Relaxed structures from a DFT study of the reaction PH3(g) → PH2* + H* (dissociative adsorption; PH2 goes to the Si atom and H to the P atom) at the two atoms of one dimer (bare Si and bare P) on clean Si(001)-2×1

They can include metastable forms and reference structures, such as a clean host or a free molecule. Learned potentials proposed many of the starting structures, and made any amorphous part.

A slab (H35P2Si111, net moment 1 μB), relaxed in r2SCAN+rVV10 with the first 64 atoms held:
148
Lattice="15.3748 0 0 0 15.3748 0 0 0 25" pbc="T T F"
H 1.922 0.789 6
H 5.766 0.789 6
H 9.609 0.789 6
H 13.453 0.789 6
H 1.922 3.055 6
H 5.766 3.055 6
H 9.609 3.055 6
H 13.453 3.055 6
H 1.922 4.633 6
H 5.766 4.633 6
H 9.609 4.633 6
H 13.453 4.633 6
H 1.922 6.899 6
H 5.766 6.899 6
H 9.609 6.899 6
H 13.453 6.899 6
H 1.922 8.476 6
H 5.766 8.476 6
H 9.609 8.476 6
H 13.453 8.476 6
H 1.922 10.742 6
H 5.766 10.742 6
H 9.609 10.742 6
H 13.453 10.742 6
H 1.922 12.32 6
H 5.766 12.32 6
H 9.609 12.32 6
H 13.453 12.32 6
H 1.922 14.586 6
H 5.766 14.586 6
H 9.609 14.586 6
H 13.453 14.586 6
Si 1.922 1.922 6.968
Si 5.766 1.922 6.968
Si 9.609 1.922 6.968
Si 13.453 1.922 6.968
Si 1.922 5.766 6.968
Si 5.766 5.766 6.968
Si 9.609 5.766 6.968
Si 13.453 5.766 6.968
Si 1.922 9.609 6.968
Si 5.766 9.609 6.968
Si 9.609 9.609 6.968
Si 13.453 9.609 6.968
Si 1.922 13.453 6.968
Si 5.766 13.453 6.968
Si 9.609 13.453 6.968
Si 13.453 13.453 6.968
Si 0 1.922 8.327
Si 3.844 1.922 8.327
Si 7.687 1.922 8.327
Si 11.531 1.922 8.327
Si 0 5.766 8.327
Si 3.844 5.766 8.327
Si 7.687 5.766 8.327
Si 11.531 5.766 8.327
Si 0 9.609 8.327
Si 3.844 9.609 8.327
Si 7.687 9.609 8.327
Si 11.531 9.609 8.327
Si 0 13.453 8.327
Si 3.844 13.453 8.327
Si 7.687 13.453 8.327
Si 11.531 13.453 8.327
Si 3.865 0 9.689
Si 7.635 -0.001 9.687
Si 11.552 0.002 9.685
Si 15.311 -0.001 9.684
Si 3.905 3.843 9.682
Si 7.671 3.842 9.684
Si 11.587 3.844 9.687
Si 15.347 3.846 9.691
Si 3.858 7.687 9.687
Si 7.629 7.688 9.674
Si 11.557 7.686 9.678
Si 15.313 7.688 9.68
Si 3.904 11.531 9.678
Si 7.672 11.534 9.68
Si 11.592 11.53 9.682
Si 15.347 11.529 9.69
Si 1.892 -0.001 10.943
Si 1.949 3.844 10.938
Si 1.889 7.688 10.946
Si 9.586 7.693 10.921
Si 1.949 11.531 10.934
Si 9.635 11.543 10.937
Si 9.592 0.002 10.95
Si 9.632 3.839 10.951
Si 5.746 -0.001 11.144
Si 5.796 3.838 11.139
Si 5.744 7.685 11.131
Si 13.433 7.69 11.14
Si 5.793 11.534 11.131
Si 13.425 15.37 11.147
Si 13.467 3.853 11.158
Si 13.469 11.521 11.156
Si 9.632 5.777 12.238
Si 9.643 9.61 12.225
Si 1.924 1.924 12.267
Si 9.613 1.92 12.282
Si 1.918 5.763 12.27
Si 1.918 9.616 12.268
Si 1.925 13.447 12.266
Si 9.627 13.459 12.268
Si 5.759 5.766 12.538
Si 5.761 9.607 12.531
Si 5.778 13.448 12.549
Si 5.776 1.921 12.557
Si 13.45 1.92 12.554
Si 13.432 5.785 12.568
Si 13.422 9.594 12.57
Si 13.441 13.446 12.557
Si 7.827 9.594 13.715
Si 0.107 1.816 13.802
Si 7.8 1.797 13.822
Si 3.742 2.032 13.8
Si 11.428 2.028 13.815
Si 3.739 5.654 13.802
Si 7.808 5.794 13.758
Si 11.369 5.794 13.786
Si 0.098 5.871 13.805
Si 0.096 9.504 13.804
Si 11.362 9.615 13.791
Si 3.741 9.72 13.797
Si 3.747 13.341 13.795
Si 11.424 13.297 13.828
Si 7.829 13.539 13.766
Si 0.106 13.551 13.8
Si 0.989 3.845 14.538
Si 8.723 3.808 14.547
Si 2.864 7.687 14.531
Si 10.553 15.347 14.543
Si 2.865 15.373 14.528
Si 0.988 11.526 14.55
Si 8.613 11.546 14.764
Si 8.623 7.701 14.876
P 10.918 7.698 15.029
Si 10.934 3.906 15.201
Si 0.645 7.688 15.246
Si 8.325 15.342 15.241
Si 0.644 15.37 15.246
Si 3.216 3.842 15.265
Si 3.229 11.532 15.267
Si 10.961 11.453 15.301
H 6.108 11.544 16.716
P 7.521 11.544 16.779
H 7.786 10.462 17.64
H 7.787 12.654 17.601

A slab (H35P2Si111, net moment 1 μB), relaxed in r2SCAN+rVV10 with the first 64 atoms held:
148
Lattice="15.3748 0 0 0 15.3748 0 0 0 25" pbc="T T F"
H 1.922 0.789 6
H 5.766 0.789 6
H 9.609 0.789 6
H 13.453 0.789 6
H 1.922 3.055 6
H 5.766 3.055 6
H 9.609 3.055 6
H 13.453 3.055 6
H 1.922 4.633 6
H 5.766 4.633 6
H 9.609 4.633 6
H 13.453 4.633 6
H 1.922 6.899 6
H 5.766 6.899 6
H 9.609 6.899 6
H 13.453 6.899 6
H 1.922 8.476 6
H 5.766 8.476 6
H 9.609 8.476 6
H 13.453 8.476 6
H 1.922 10.742 6
H 5.766 10.742 6
H 9.609 10.742 6
H 13.453 10.742 6
H 1.922 12.32 6
H 5.766 12.32 6
H 9.609 12.32 6
H 13.453 12.32 6
H 1.922 14.586 6
H 5.766 14.586 6
H 9.609 14.586 6
H 13.453 14.586 6
Si 1.922 1.922 6.968
Si 5.766 1.922 6.968
Si 9.609 1.922 6.968
Si 13.453 1.922 6.968
Si 1.922 5.766 6.968
Si 5.766 5.766 6.968
Si 9.609 5.766 6.968
Si 13.453 5.766 6.968
Si 1.922 9.609 6.968
Si 5.766 9.609 6.968
Si 9.609 9.609 6.968
Si 13.453 9.609 6.968
Si 1.922 13.453 6.968
Si 5.766 13.453 6.968
Si 9.609 13.453 6.968
Si 13.453 13.453 6.968
Si 0 1.922 8.327
Si 3.844 1.922 8.327
Si 7.687 1.922 8.327
Si 11.531 1.922 8.327
Si 0 5.766 8.327
Si 3.844 5.766 8.327
Si 7.687 5.766 8.327
Si 11.531 5.766 8.327
Si 0 9.609 8.327
Si 3.844 9.609 8.327
Si 7.687 9.609 8.327
Si 11.531 9.609 8.327
Si 0 13.453 8.327
Si 3.844 13.453 8.327
Si 7.687 13.453 8.327
Si 11.531 13.453 8.327
Si 3.864 0 9.691
Si 7.637 0 9.694
Si 11.546 0 9.692
Si 15.317 0 9.686
Si 3.896 3.842 9.681
Si 7.666 3.841 9.682
Si 11.587 3.844 9.686
Si 15.349 3.846 9.69
Si 3.854 7.687 9.682
Si 7.626 7.688 9.668
Si 11.57 7.687 9.668
Si 15.325 7.687 9.677
Si 3.895 11.532 9.682
Si 7.666 11.534 9.681
Si 11.588 11.531 9.686
Si 15.349 11.529 9.69
Si 1.944 3.841 10.946
Si 9.627 3.823 10.945
Si 9.593 7.688 10.896
Si 1.943 11.533 10.948
Si 9.627 11.553 10.943
Si 1.896 -0.001 10.952
Si 9.588 0.001 10.972
Si 1.896 7.688 10.953
Si 13.428 0.001 11.145
Si 5.788 3.829 11.132
Si 5.742 7.688 11.121
Si 13.443 7.688 11.13
Si 5.788 11.546 11.133
Si 5.746 0 11.15
Si 13.469 3.848 11.154
Si 13.469 11.526 11.154
Si 9.64 5.772 12.203
Si 9.64 9.605 12.203
Si 1.929 1.922 12.275
Si 9.623 1.923 12.305
Si 1.917 5.762 12.271
Si 1.916 9.612 12.272
Si 1.924 13.451 12.277
Si 9.623 13.453 12.303
Si 5.732 5.766 12.516
Si 5.732 9.609 12.517
Si 5.771 1.923 12.562
Si 13.46 1.923 12.557
Si 13.448 5.784 12.555
Si 13.448 9.591 12.555
Si 5.769 13.452 12.563
Si 13.459 13.453 12.555
Si 7.798 5.735 13.697
Si 7.799 9.641 13.698
Si 0.114 1.815 13.804
Si 7.798 1.807 13.823
Si 3.741 2.026 13.807
Si 11.444 2.034 13.822
Si 3.73 5.652 13.806
Si 11.377 5.769 13.756
Si 0.104 5.865 13.806
Si 0.103 9.507 13.807
Si 11.378 9.61 13.755
Si 3.729 9.723 13.806
Si 3.738 13.347 13.806
Si 11.444 13.343 13.82
Si 0.109 13.558 13.808
Si 7.798 13.567 13.823
Si 2.863 0 14.538
Si 0.988 3.84 14.54
Si 2.864 7.687 14.523
Si 0.984 11.532 14.543
Si 10.582 0.001 14.585
Si 8.735 3.795 14.56
Si 8.746 11.581 14.555
Si 8.687 7.688 14.667
P 10.943 7.689 15.003
Si 10.953 3.921 15.216
Si 0.647 7.686 15.245
Si 10.964 11.458 15.221
Si 0.639 0 15.26
Si 8.346 -0.001 15.267
Si 3.216 3.84 15.269
Si 3.213 11.535 15.269
P 8.042 7.691 16.873
H 6.653 7.69 17.106
H 8.479 6.595 17.64
H 8.477 8.79 17.635

A slab (H35P2Si111, net moment 1 μB), relaxed in r2SCAN+rVV10 with the first 64 atoms held:
148
Lattice="15.3748 0 0 0 15.3748 0 0 0 25" pbc="T T F"
H 1.922 0.789 6
H 5.766 0.789 6
H 9.609 0.789 6
H 13.453 0.789 6
H 1.922 3.055 6
H 5.766 3.055 6
H 9.609 3.055 6
H 13.453 3.055 6
H 1.922 4.633 6
H 5.766 4.633 6
H 9.609 4.633 6
H 13.453 4.633 6
H 1.922 6.899 6
H 5.766 6.899 6
H 9.609 6.899 6
H 13.453 6.899 6
H 1.922 8.476 6
H 5.766 8.476 6
H 9.609 8.476 6
H 13.453 8.476 6
H 1.922 10.742 6
H 5.766 10.742 6
H 9.609 10.742 6
H 13.453 10.742 6
H 1.922 12.32 6
H 5.766 12.32 6
H 9.609 12.32 6
H 13.453 12.32 6
H 1.922 14.586 6
H 5.766 14.586 6
H 9.609 14.586 6
H 13.453 14.586 6
Si 1.922 1.922 6.968
Si 5.766 1.922 6.968
Si 9.609 1.922 6.968
Si 13.453 1.922 6.968
Si 1.922 5.766 6.968
Si 5.766 5.766 6.968
Si 9.609 5.766 6.968
Si 13.453 5.766 6.968
Si 1.922 9.609 6.968
Si 5.766 9.609 6.968
Si 9.609 9.609 6.968
Si 13.453 9.609 6.968
Si 1.922 13.453 6.968
Si 5.766 13.453 6.968
Si 9.609 13.453 6.968
Si 13.453 13.453 6.968
Si 0 1.922 8.327
Si 3.844 1.922 8.327
Si 7.687 1.922 8.327
Si 11.531 1.922 8.327
Si 0 5.766 8.327
Si 3.844 5.766 8.327
Si 7.687 5.766 8.327
Si 11.531 5.766 8.327
Si 0 9.609 8.327
Si 3.844 9.609 8.327
Si 7.687 9.609 8.327
Si 11.531 9.609 8.327
Si 0 13.453 8.327
Si 3.844 13.453 8.327
Si 7.687 13.453 8.327
Si 11.531 13.453 8.327
Si 3.866 0 9.693
Si 7.645 0 9.696
Si 11.546 0 9.695
Si 15.314 0 9.686
Si 3.893 3.843 9.681
Si 7.666 3.841 9.681
Si 11.579 3.842 9.685
Si 15.344 3.844 9.687
Si 3.862 7.687 9.681
Si 7.629 7.687 9.67
Si 11.572 7.687 9.667
Si 15.335 7.687 9.68
Si 3.893 11.532 9.682
Si 7.665 11.534 9.681
Si 11.579 11.532 9.685
Si 15.344 11.531 9.687
Si 1.893 0 10.949
Si 1.936 3.84 10.943
Si 9.597 7.687 10.896
Si 1.936 11.536 10.943
Si 9.622 11.552 10.949
Si 9.592 0 10.983
Si 9.622 3.822 10.95
Si 1.908 7.687 10.958
Si 5.752 0 11.148
Si 13.428 0 11.149
Si 5.787 3.83 11.13
Si 13.462 3.839 11.148
Si 5.746 7.687 11.128
Si 13.45 7.688 11.125
Si 5.787 11.544 11.13
Si 13.462 11.536 11.148
Si 9.638 5.773 12.202
Si 9.638 9.601 12.202
Si 1.931 1.923 12.275
Si 9.626 1.924 12.312
Si 1.951 5.759 12.269
Si 1.951 9.616 12.269
Si 9.627 13.449 12.311
Si 1.931 13.453 12.276
Si 5.737 5.76 12.521
Si 13.424 5.778 12.541
Si 5.736 9.615 12.521
Si 13.424 9.597 12.541
Si 5.781 1.924 12.557
Si 13.455 1.92 12.564
Si 5.78 13.451 12.556
Si 13.454 13.455 12.564
Si 7.803 5.733 13.697
Si 7.802 9.641 13.697
Si 0.113 1.803 13.81
Si 7.802 1.817 13.824
Si 3.752 2.022 13.802
Si 11.44 2.03 13.83
Si 3.731 5.658 13.803
Si 0.092 5.776 13.767
Si 11.367 5.765 13.761
Si 0.092 9.599 13.767
Si 11.366 9.61 13.762
Si 3.731 9.716 13.802
Si 11.44 13.343 13.83
Si 3.753 13.353 13.803
Si 0.112 13.572 13.811
Si 7.802 13.558 13.824
Si 2.873 0 14.54
Si 1.041 3.797 14.55
Si 10.588 0 14.599
Si 8.731 3.801 14.578
Si 1.039 11.578 14.55
Si 8.735 11.574 14.571
Si 8.681 7.687 14.668
Si 3.164 7.687 14.83
Si 0.855 7.687 14.876
P 10.941 7.688 15.006
Si 10.958 3.921 15.227
Si 10.958 11.454 15.228
Si 0.648 0 15.267
Si 8.345 -0.001 15.255
Si 3.261 3.835 15.266
Si 3.26 11.54 15.266
P 8.018 7.685 16.868
H 6.626 7.682 17.084
H 8.451 6.586 17.634
H 8.448 8.782 17.637
